Relaxed structures: Fd-3m LaMg2(110) on R-3m RbNdSe2(10-14)

3 cells of LaMg2(110) on 4 of RbNdSe2(10-14), with [001] along [1-210]; the film is strained by +0.9% and −0.8% in the plane and +0.1% along its normal. The learned potential PET-MAD placed the film on the substrate, for up to three pairs of terminations. DFT then relaxed up to 6 Å on each side of the interface, with the rest of the substrate held and the rest of the film rigid, and the same atoms of each slab alone.

The interface (24 La, 48 Mg, 24 Nd, 24 Rb and 48 Se atoms), relaxed in r2SCAN+rVV10:
168
Lattice="8.6877 0 0 0 18.7567 0 0 0 43.2" pbc="T T F"
Se 0.003 1.818 6.807
Se 4.347 1.818 6.807
Rb 2.178 8.514 6.848
Rb 6.522 8.514 6.848
Se 0.003 11.196 6.807
Se 4.347 11.196 6.807
Rb 2.178 17.892 6.848
Rb 6.522 17.892 6.848
Nd 2.172 3.738 7.185
Nd 6.516 3.738 7.185
Se 0 5.84 7.191
Se 4.344 5.84 7.191
Nd 2.172 13.117 7.185
Nd 6.516 13.117 7.185
Se 0 15.218 7.191
Se 4.344 15.218 7.191
Se 2.172 3.883 10.1
Se 6.515 3.883 10.1
Se 2.172 13.261 10.1
Se 6.515 13.261 10.1
Rb 0.002 1.235 10.207
Rb 4.346 1.235 10.207
Nd 4.343 5.985 10.192
Nd 8.686 5.985 10.192
Rb 0.002 10.613 10.207
Rb 4.346 10.613 10.207
Nd 4.343 15.363 10.192
Nd 8.686 15.363 10.192
Se 2.169 8.018 10.388
Se 6.513 8.018 10.388
Se 2.169 17.396 10.388
Se 6.513 17.396 10.388
Se 0 6 13.249
Se 4.344 6 13.249
Se 0 15.378 13.249
Se 4.344 15.378 13.249
Rb 2.172 3.342 13.447
Rb 6.516 3.342 13.447
Nd 2.172 8.031 13.447
Nd 6.516 8.031 13.447
Rb 2.172 12.721 13.447
Rb 6.516 12.721 13.447
Nd 2.172 17.41 13.447
Nd 6.516 17.41 13.447
Se 0 0.685 13.645
Se 4.344 0.685 13.645
Se 0 10.064 13.645
Se 4.344 10.064 13.645
Se 2.172 8.011 16.428
Se 6.516 8.011 16.428
Se 2.172 17.39 16.428
Se 6.516 17.39 16.428
Nd 0 0.665 16.626
Nd 4.344 0.665 16.626
Rb 0 5.354 16.626
Rb 4.344 5.354 16.626
Nd 0 10.043 16.626
Nd 4.344 10.043 16.626
Rb 0 14.733 16.626
Rb 4.344 14.733 16.626
Se 2.172 2.697 16.824
Se 6.516 2.697 16.824
Se 2.172 12.075 16.824
Se 6.516 12.075 16.824
Se 0.04 0.681 19.609
Se 4.363 0.701 19.621
Se 4.305 10.059 19.609
Se 8.669 10.08 19.621
Nd 2.197 2.731 19.822
Nd 6.558 2.722 19.791
Rb 2.159 7.41 19.848
Rb 6.557 7.413 19.759
Nd 2.148 12.11 19.823
Nd 6.474 12.101 19.791
Rb 2.186 16.788 19.849
Rb 6.476 16.791 19.759
Se 4.385 4.765 19.938
Se 8.648 14.144 19.937
Se 0.047 4.748 20.008
Se 4.298 14.127 20.009
Se 6.643 2.701 22.81
Nd 4.563 4.832 22.831
Rb 4.373 9.339 22.835
Se 6.39 12.079 22.809
Nd 8.468 14.21 22.831
Rb 8.659 18.716 22.835
Rb 4.359 0.255 22.901
Rb 8.674 9.634 22.901
Se 2.256 2.804 23
Nd 0.041 4.781 22.976
Se 2.088 12.182 23
Nd 4.304 14.159 22.978
Se 6.694 6.893 23.13
Se 6.338 16.271 23.128
Se 2.259 6.72 23.391
Se 2.085 16.099 23.391
Mg 6.367 3.09 25.559
Mg 6.663 12.468 25.558
Mg 6.309 6.236 25.694
Mg 6.72 15.615 25.693
La 1.135 1.776 25.817
La 2.982 4.553 25.792
La 3.208 11.153 25.818
La 1.359 13.93 25.791
La 0.905 7.69 25.945
La 3.436 17.07 25.945
Mg 6.61 0.002 26.038
Mg 6.419 9.379 26.037
Mg 8.605 4.667 27.121
Mg 4.424 14.046 27.119
Mg 4.303 1.525 27.198
Mg 4.196 7.825 27.204
Mg 0.038 10.903 27.197
Mg 0.145 17.204 27.204
La 5.461 4.721 28.651
La 7.568 14.1 28.651
Mg 2.19 0.01 28.817
La 7.588 1.594 28.779
Mg 2.161 3.135 28.817
Mg 2.147 6.221 28.81
La 7.604 7.742 28.772
Mg 2.15 9.389 28.817
La 5.441 10.972 28.777
Mg 2.18 12.514 28.816
Mg 2.195 15.6 28.809
La 5.425 17.12 28.772
Mg 4.355 1.579 30.302
Mg 8.668 4.679 30.3
Mg 4.335 7.807 30.306
Mg 8.673 10.958 30.301
Mg 4.36 14.057 30.3
Mg 0.005 17.186 30.306
Mg 6.515 -0.002 31.875
La 1.07 1.562 31.907
Mg 6.514 3.124 31.872
La 3.271 4.69 31.906
Mg 6.515 6.25 31.875
La 1.07 7.814 31.907
Mg 6.514 9.376 31.872
La 3.271 10.942 31.906
Mg 6.515 12.503 31.875
La 1.07 14.066 31.907
Mg 6.514 15.628 31.872
La 3.271 17.195 31.906
Mg 4.356 1.56 33.412
Mg 8.67 4.686 33.41
Mg 4.356 7.813 33.412
Mg 8.67 10.938 33.41
Mg 4.356 14.065 33.412
Mg 8.67 17.19 33.41
La 7.593 1.566 34.907
La 5.427 4.684 34.91
La 7.593 7.818 34.907
La 5.427 10.936 34.91
La 7.593 14.07 34.907
La 5.427 17.188 34.91
Mg 2.167 3.123 34.963
Mg 2.168 6.25 34.959
Mg 2.167 9.375 34.963
Mg 2.168 12.502 34.959
Mg 2.167 15.627 34.963
Mg 2.168 18.754 34.959
Mg 4.495 1.556 36.411
Mg 8.529 4.686 36.414
Mg 4.495 7.808 36.411
Mg 8.529 10.938 36.414
Mg 4.495 14.06 36.411
Mg 8.529 17.191 36.414

The strained slab of Fd-3m LaMg2(110) alone (24 La and 48 Mg atoms), relaxed in r2SCAN+rVV10:
72
Lattice="8.6877 0 0 0 18.7567 0 0 0 24" pbc="T T F"
Mg 6.51 0.018 6.689
Mg 6.509 3.144 6.688
Mg 6.51 6.271 6.687
Mg 6.511 9.396 6.684
Mg 6.513 12.523 6.687
Mg 6.512 15.648 6.686
La 0.961 1.581 6.817
La 3.371 4.708 6.817
La 0.962 7.832 6.814
La 3.373 10.962 6.815
La 0.964 14.084 6.813
La 3.373 17.211 6.817
Mg 4.279 1.581 8.05
Mg 4.28 7.834 8.05
Mg 0.053 10.959 8.049
Mg 0.051 4.707 8.051
Mg 4.282 14.085 8.051
Mg 0.053 17.21 8.05
La 7.649 1.58 9.595
La 5.375 4.708 9.595
La 7.647 7.834 9.598
La 5.376 10.959 9.598
La 7.649 14.085 9.598
La 5.376 17.212 9.597
Mg 2.168 0.017 9.678
Mg 2.167 3.145 9.678
Mg 2.167 6.27 9.678
Mg 2.167 9.396 9.677
Mg 2.168 12.522 9.677
Mg 2.168 15.648 9.678
Mg 4.348 1.581 11.171
Mg 8.675 4.708 11.172
Mg 4.347 7.834 11.171
Mg 8.676 10.96 11.171
Mg 4.348 14.085 11.171
Mg 8.676 17.212 11.171
Mg 6.512 0.018 12.72
Mg 6.512 3.143 12.716
Mg 6.512 6.27 12.72
Mg 6.512 9.395 12.716
Mg 6.512 12.522 12.72
Mg 6.512 15.647 12.716
La 1.067 1.581 12.752
La 3.269 4.71 12.751
La 1.067 7.833 12.752
La 3.269 10.962 12.751
La 1.067 14.086 12.752
La 3.269 17.214 12.751
Mg 4.353 1.58 14.256
Mg 8.668 4.705 14.254
Mg 4.353 7.832 14.256
Mg 8.668 10.957 14.254
Mg 4.353 14.084 14.256
Mg 8.668 17.21 14.254
Mg 2.166 0.017 15.803
La 7.591 1.585 15.752
Mg 2.164 3.142 15.808
La 5.425 4.703 15.754
Mg 2.166 6.269 15.803
La 7.591 7.838 15.752
Mg 2.164 9.394 15.808
La 5.425 10.955 15.754
Mg 2.166 12.521 15.803
La 7.591 14.09 15.752
Mg 2.164 15.647 15.808
La 5.425 17.207 15.754
Mg 4.492 1.575 17.255
Mg 8.527 4.706 17.259
Mg 4.492 7.827 17.255
Mg 8.527 10.958 17.259
Mg 4.492 14.08 17.255
Mg 8.527 17.21 17.259

The interface (24 La, 48 Mg, 24 Nd, 24 Rb and 48 Se atoms), relaxed in r2SCAN+rVV10:
168
Lattice="8.6877 0 0 0 18.7567 0 0 0 43.2" pbc="T T F"
Se 0.003 1.818 7.043
Se 4.347 1.818 7.043
Se 0.003 11.196 7.043
Se 4.347 11.196 7.043
Rb 2.178 8.514 7.084
Rb 6.522 8.514 7.084
Rb 2.178 17.892 7.084
Rb 6.522 17.892 7.084
Nd 2.172 3.738 7.42
Nd 6.516 3.738 7.42
Se 0 5.84 7.427
Se 4.344 5.84 7.427
Nd 2.172 13.117 7.42
Nd 6.516 13.117 7.42
Se 0 15.218 7.427
Se 4.344 15.218 7.427
Se 2.172 3.883 10.335
Se 6.515 3.883 10.335
Se 2.172 13.261 10.335
Se 6.515 13.261 10.335
Rb 0.002 1.235 10.443
Rb 4.346 1.235 10.443
Nd 4.343 5.985 10.427
Nd 8.686 5.985 10.427
Rb 0.002 10.613 10.443
Rb 4.346 10.613 10.443
Nd 4.343 15.363 10.427
Nd 8.686 15.363 10.427
Se 2.169 8.018 10.623
Se 6.513 8.018 10.623
Se 2.169 17.396 10.623
Se 6.513 17.396 10.623
Se 0 6 13.485
Se 4.344 6 13.485
Se 0 15.378 13.485
Se 4.344 15.378 13.485
Rb 2.172 3.342 13.683
Rb 6.516 3.342 13.683
Nd 2.172 8.031 13.683
Nd 6.516 8.031 13.683
Rb 2.172 12.721 13.683
Rb 6.516 12.721 13.683
Nd 2.172 17.41 13.683
Nd 6.516 17.41 13.683
Se 0 0.685 13.881
Se 4.344 0.685 13.881
Se 0 10.064 13.881
Se 4.344 10.064 13.881
Se 2.172 8.011 16.664
Se 6.516 8.011 16.664
Se 2.172 17.39 16.664
Se 6.516 17.39 16.664
Nd 0 0.665 16.861
Nd 4.344 0.665 16.861
Rb 0 5.354 16.861
Rb 4.344 5.354 16.861
Nd 0 10.043 16.861
Nd 4.344 10.043 16.861
Rb 0 14.733 16.861
Rb 4.344 14.733 16.861
Se 2.172 2.697 17.059
Se 6.516 2.697 17.059
Se 2.172 12.075 17.059
Se 6.516 12.075 17.059
Se 4.35 0.69 19.837
Se 4.339 10.068 19.837
Se 0.013 0.688 19.861
Rb 2.156 7.39 19.94
Se 8.675 10.066 19.861
Rb 6.533 16.768 19.939
Nd 6.54 2.738 20.004
Nd 2.149 12.116 20.004
Nd 2.177 2.717 20.09
Nd 6.512 12.095 20.089
Se 4.353 4.752 20.202
Rb 6.537 7.423 20.154
Se 4.336 14.13 20.201
Rb 2.152 16.801 20.154
Se 0.016 4.739 20.324
Se 8.673 14.117 20.324
Se 6.549 2.745 22.949
Se 2.141 12.123 22.949
Rb 4.519 0.079 23.109
Nd 4.36 4.822 23.142
Rb 4.171 9.457 23.109
Nd 4.33 14.2 23.141
Rb 8.633 0.112 23.239
Se 2.271 2.721 23.209
Se 2.127 6.795 23.163
Rb 0.057 9.49 23.239
Se 6.419 12.099 23.209
Se 6.563 16.173 23.162
Nd 0.026 4.752 23.36
Nd 8.664 14.13 23.359
Se 6.464 6.791 23.832
Se 2.227 16.169 23.835
Mg 6.446 2.736 25.566
Mg 2.244 12.114 25.565
Mg 2.328 6.163 25.664
Mg 6.363 15.543 25.663
Mg 6.343 8.754 25.764
Mg 2.348 18.135 25.765
La 3.031 2.805 26.423
La 5.662 12.182 26.421
Mg 0.016 4.352 27.025
La 5.479 5.782 26.999
Mg 8.675 13.73 27.025
La 3.212 15.162 26.997
Mg 8.661 1.185 27.096
Mg 0.031 10.563 27.096
Mg 0.056 7.484 27.228
Mg 8.635 16.864 27.229
La 3.243 9.085 27.499
La 5.447 18.463 27.5
Mg 6.476 2.824 28.607
Mg 2.191 5.858 28.632
Mg 2.216 12.203 28.607
Mg 6.5 15.237 28.632
Mg 6.559 9.049 28.682
Mg 2.133 18.427 28.683
La 1.06 2.765 30.137
La 7.633 12.144 30.137
Mg 4.326 4.34 30.163
La 7.607 5.952 30.178
La 1.188 9.072 30.192
Mg 4.366 13.718 30.163
La 1.085 15.329 30.179
La 7.505 18.452 30.193
Mg 4.281 1.28 30.256
Mg 4.381 7.443 30.277
Mg 4.411 10.658 30.256
Mg 4.311 16.821 30.277
Mg 6.519 2.799 31.756
Mg 2.175 5.925 31.756
Mg 6.519 9.051 31.756
Mg 2.175 12.177 31.756
Mg 6.519 15.303 31.756
Mg 2.175 18.429 31.756
Mg 0.003 1.238 33.222
Mg 0.002 4.363 33.219
Mg 0.003 7.49 33.222
Mg 0.002 10.615 33.219
Mg 0.003 13.742 33.222
Mg 0.002 16.868 33.219
La 3.175 2.802 33.348
La 5.516 5.926 33.346
La 3.175 9.054 33.348
La 5.516 12.179 33.346
La 3.175 15.306 33.348
La 5.516 18.431 33.346
Mg 6.588 2.8 34.856
Mg 2.108 5.927 34.85
Mg 6.588 9.052 34.856
Mg 2.108 12.179 34.85
Mg 6.588 15.304 34.856
Mg 2.108 18.431 34.85
La 1.175 2.802 36.068
La 7.523 5.924 36.077
La 1.175 9.055 36.068
La 7.523 12.177 36.077
La 1.175 15.307 36.068
La 7.523 18.429 36.077
Mg 4.346 1.241 36.187
Mg 4.349 4.366 36.191
Mg 4.346 7.494 36.187
Mg 4.349 10.618 36.191
Mg 4.346 13.746 36.187
Mg 4.349 16.87 36.191

The strained slab of Fd-3m LaMg2(110) alone (24 La and 48 Mg atoms), relaxed in r2SCAN+rVV10:
72
Lattice="8.6877 0 0 0 18.7567 0 0 0 24" pbc="T T F"
Mg 6.359 2.81 6.686
Mg 2.335 5.937 6.686
Mg 6.352 9.067 6.687
Mg 2.338 12.184 6.686
Mg 6.364 15.32 6.684
Mg 2.346 18.44 6.686
Mg 0.008 1.248 8.132
Mg 0.003 4.374 8.137
Mg 0.001 7.501 8.134
Mg 0.002 10.626 8.136
Mg 0.006 13.753 8.138
Mg 0.01 16.878 8.135
La 3.278 2.811 8.247
La 5.415 5.938 8.248
La 3.273 9.06 8.249
La 5.418 12.196 8.249
La 3.282 15.312 8.242
La 5.423 18.443 8.253
Mg 6.515 2.812 9.716
Mg 2.18 5.938 9.717
Mg 6.512 9.065 9.716
Mg 2.182 12.191 9.717
Mg 6.516 15.317 9.716
Mg 2.185 18.441 9.716
La 1.054 2.811 11.194
La 7.641 5.939 11.192
La 1.054 9.065 11.194
La 7.642 12.189 11.192
La 1.054 15.317 11.198
La 7.644 18.443 11.189
Mg 4.349 1.248 11.293
Mg 4.348 4.374 11.292
Mg 4.347 7.501 11.293
Mg 4.348 10.627 11.292
Mg 4.349 13.753 11.293
Mg 4.35 16.878 11.291
Mg 6.521 2.811 12.81
Mg 2.177 5.937 12.81
Mg 6.521 9.063 12.81
Mg 2.177 12.189 12.81
Mg 6.521 15.316 12.81
Mg 2.177 18.442 12.81
Mg 0.005 1.25 14.275
Mg 0.005 4.375 14.273
Mg 0.005 7.502 14.275
Mg 0.005 10.628 14.273
Mg 0.005 13.755 14.275
Mg 0.005 16.88 14.273
La 3.178 2.814 14.402
La 5.519 5.939 14.399
La 3.178 9.066 14.402
La 5.519 12.191 14.399
La 3.178 15.318 14.402
La 5.519 18.443 14.399
Mg 6.59 2.812 15.909
Mg 2.111 5.939 15.904
Mg 6.59 9.064 15.909
Mg 2.111 12.191 15.904
Mg 6.59 15.316 15.909
Mg 2.111 18.444 15.904
La 1.177 2.815 17.122
La 7.525 5.937 17.13
La 1.177 9.067 17.122
La 7.525 12.189 17.13
La 1.177 15.319 17.122
La 7.525 18.441 17.13
Mg 4.349 1.254 17.241
Mg 4.351 4.378 17.245
Mg 4.349 7.506 17.241
Mg 4.351 10.63 17.245
Mg 4.349 13.758 17.241
Mg 4.351 16.883 17.245

The interface (24 La, 48 Mg, 24 Nd, 24 Rb and 48 Se atoms), relaxed in r2SCAN+rVV10:
168
Lattice="8.6877 0 0 0 18.7567 0 0 0 44.8" pbc="T T F"
Se 0.003 1.818 7.232
Se 4.347 1.818 7.232
Se 0.003 11.196 7.232
Se 4.347 11.196 7.232
Rb 2.178 8.514 7.274
Rb 6.522 8.514 7.274
Rb 2.178 17.892 7.274
Rb 6.522 17.892 7.274
Nd 2.172 3.738 7.61
Nd 6.516 3.738 7.61
Se 0 5.84 7.616
Se 4.344 5.84 7.616
Nd 2.172 13.117 7.61
Nd 6.516 13.117 7.61
Se 0 15.218 7.616
Se 4.344 15.218 7.616
Se 2.172 3.883 10.525
Se 6.515 3.883 10.525
Se 2.172 13.261 10.525
Se 6.515 13.261 10.525
Rb 0.002 1.235 10.632
Rb 4.346 1.235 10.632
Nd 4.343 5.985 10.617
Nd 8.686 5.985 10.617
Rb 0.002 10.613 10.632
Rb 4.346 10.613 10.632
Nd 4.343 15.363 10.617
Nd 8.686 15.363 10.617
Se 2.169 8.018 10.813
Se 6.513 8.018 10.813
Se 2.169 17.396 10.813
Se 6.513 17.396 10.813
Se 0 6 13.675
Se 4.344 6 13.675
Se 0 15.378 13.675
Se 4.344 15.378 13.675
Rb 2.172 3.342 13.873
Rb 6.516 3.342 13.873
Nd 2.172 8.031 13.873
Nd 6.516 8.031 13.873
Rb 2.172 12.721 13.873
Rb 6.516 12.721 13.873
Nd 2.172 17.41 13.873
Nd 6.516 17.41 13.873
Se 0 0.685 14.07
Se 4.344 0.685 14.07
Se 0 10.064 14.07
Se 4.344 10.064 14.07
Se 2.172 8.011 16.853
Se 6.516 8.011 16.853
Se 2.172 17.39 16.853
Se 6.516 17.39 16.853
Nd 0 0.665 17.051
Nd 4.344 0.665 17.051
Rb 0 5.354 17.051
Rb 4.344 5.354 17.051
Nd 0 10.043 17.051
Nd 4.344 10.043 17.051
Rb 0 14.733 17.051
Rb 4.344 14.733 17.051
Se 2.172 2.697 17.249
Se 6.516 2.697 17.249
Se 2.172 12.075 17.249
Se 6.516 12.075 17.249
Se 4.343 0.705 20.038
Se 4.349 10.04 19.989
Se 8.683 10.031 20.047
Se 0.007 0.696 20.07
Rb 2.167 16.735 20.098
Nd 2.16 2.734 20.221
Nd 6.539 2.7 20.231
Rb 2.151 7.432 20.233
Rb 6.538 7.435 20.177
Nd 2.162 12.111 20.209
Se 4.358 4.777 20.26
Nd 6.529 12.096 20.281
Rb 6.532 16.748 20.328
Se 8.675 4.787 20.479
Se 4.374 14.085 20.458
Se 8.668 14.087 20.539
Nd 4.419 4.861 23.11
Rb 4.45 9.339 23.127
Se 2.164 11.981 23.12
Se 2.207 2.839 23.23
Se 2.161 16.11 23.226
Rb 4.379 0.145 23.32
Se 6.49 2.829 23.305
Nd 8.639 4.803 23.446
Rb 8.641 9.359 23.435
Se 6.505 12.013 23.377
Rb 8.684 0.153 23.537
Nd 4.332 14.093 23.48
Nd 0.021 14.09 23.63
Se 6.51 16.115 23.724
Se 2.237 6.754 23.828
Se 6.383 6.643 24.343
Mg 2.618 11.174 25.539
Mg 2.597 4.103 25.63
Mg 2.553 16.662 25.67
La 3.734 7.422 26.541
La 5.963 11.422 26.472
La 5.986 4.362 26.694
La 5.988 16.494 26.65
Mg 0.49 5.892 27.036
Mg 0.376 2.822 27.054
Mg 0.517 9.236 27.091
Mg 0.457 12.319 27.141
Mg 0.448 15.263 27.207
Mg 0.429 18.362 27.209
La 3.556 1.153 27.305
La 3.648 13.833 27.404
Mg 6.924 1.217 28.416
Mg 6.975 7.55 28.412
Mg 2.696 4.402 28.526
Mg 2.793 10.607 28.469
Mg 7.013 13.809 28.637
Mg 2.685 16.893 28.641
Mg 4.867 5.977 29.95
La 1.575 7.478 29.901
La 1.619 1.328 29.987
Mg 4.876 2.836 30.043
Mg 4.867 9.056 30.007
La 8.106 10.624 30.113
Mg 4.917 12.179 30.109
Mg 4.875 18.471 30.114
La 8.05 4.391 30.169
La 1.67 13.736 30.162
Mg 4.901 15.351 30.17
La 8.045 16.91 30.214
Mg 7.089 1.263 31.646
Mg 2.745 4.389 31.646
Mg 7.089 7.515 31.646
Mg 2.745 10.641 31.646
Mg 7.089 13.768 31.646
Mg 2.745 16.894 31.646
Mg 0.593 2.837 33.146
Mg 0.594 5.944 33.149
Mg 0.593 9.089 33.146
Mg 0.594 12.196 33.149
Mg 0.593 15.341 33.146
Mg 0.594 18.448 33.149
La 6.041 4.394 33.163
La 6.041 10.646 33.163
La 6.041 16.899 33.163
La 3.77 1.264 33.279
La 3.77 7.516 33.279
La 3.77 13.769 33.279
Mg 7.174 1.263 34.663
Mg 7.174 7.515 34.663
Mg 7.174 13.767 34.663
Mg 2.758 4.392 34.776
Mg 2.758 10.644 34.776
Mg 2.758 16.896 34.776
La 1.756 1.27 36.063
La 1.756 7.522 36.063
La 1.756 13.774 36.063
Mg 5.023 2.825 36.19
La 8.2 4.387 36.174
Mg 5.022 5.959 36.19
Mg 5.023 9.077 36.19
La 8.2 10.639 36.174
Mg 5.022 12.211 36.19
Mg 5.023 15.329 36.19
La 8.2 16.892 36.174
Mg 5.022 18.464 36.19
Mg 7.359 1.266 37.622
Mg 7.359 7.519 37.622
Mg 7.359 13.771 37.622

The strained slab of Fd-3m LaMg2(110) alone (24 La and 48 Mg atoms), relaxed in r2SCAN+rVV10:
72
Lattice="8.6877 0 0 0 18.7567 0 0 0 25.6" pbc="T T F"
Mg 2.849 4.467 6.741
Mg 2.855 10.718 6.743
Mg 2.854 16.973 6.743
La 3.861 1.343 8.167
Mg 0.587 2.899 8.179
Mg 0.587 6.036 8.179
La 3.863 7.589 8.166
Mg 0.591 9.15 8.179
Mg 0.593 12.288 8.182
La 3.865 13.845 8.165
Mg 0.592 15.402 8.18
Mg 0.59 18.54 8.179
La 5.981 4.47 8.313
La 5.986 10.724 8.311
La 5.986 16.971 8.314
Mg 7.073 1.341 9.648
Mg 7.073 7.594 9.647
Mg 7.075 13.845 9.649
Mg 2.774 4.467 9.748
Mg 2.778 10.719 9.748
Mg 2.777 16.971 9.748
La 1.654 1.34 11.188
La 8.16 4.466 11.22
La 1.653 7.595 11.188
La 8.164 10.715 11.223
La 1.656 13.846 11.188
La 8.164 16.971 11.22
Mg 4.911 2.884 11.256
Mg 4.91 6.051 11.256
Mg 4.912 9.136 11.255
Mg 4.913 12.302 11.255
Mg 4.912 15.388 11.255
Mg 4.912 18.555 11.256
Mg 7.079 1.339 12.809
Mg 2.735 4.465 12.809
Mg 7.079 7.592 12.809
Mg 2.735 10.718 12.809
Mg 7.079 13.844 12.809
Mg 2.735 16.97 12.809
Mg 0.582 2.913 14.309
La 6.03 4.471 14.326
Mg 0.584 6.02 14.312
Mg 0.582 9.165 14.309
La 6.03 10.723 14.326
Mg 0.584 12.272 14.312
Mg 0.582 15.418 14.309
La 6.03 16.975 14.326
Mg 0.584 18.524 14.312
La 3.759 1.341 14.442
La 3.759 7.593 14.442
La 3.759 13.845 14.442
Mg 7.163 1.339 15.826
Mg 7.163 7.591 15.826
Mg 7.163 13.844 15.826
Mg 2.747 4.468 15.939
Mg 2.747 10.72 15.939
Mg 2.747 16.973 15.939
La 1.745 1.346 17.226
La 1.745 7.598 17.226
La 1.745 13.851 17.226
La 8.19 4.463 17.337
La 8.19 10.716 17.337
La 8.19 16.968 17.337
Mg 5.013 2.901 17.353
Mg 5.011 6.035 17.353
Mg 5.013 9.153 17.353
Mg 5.011 12.288 17.353
Mg 5.013 15.405 17.353
Mg 5.011 18.54 17.353
Mg 7.348 1.343 18.785
Mg 7.348 7.595 18.785
Mg 7.348 13.847 18.785
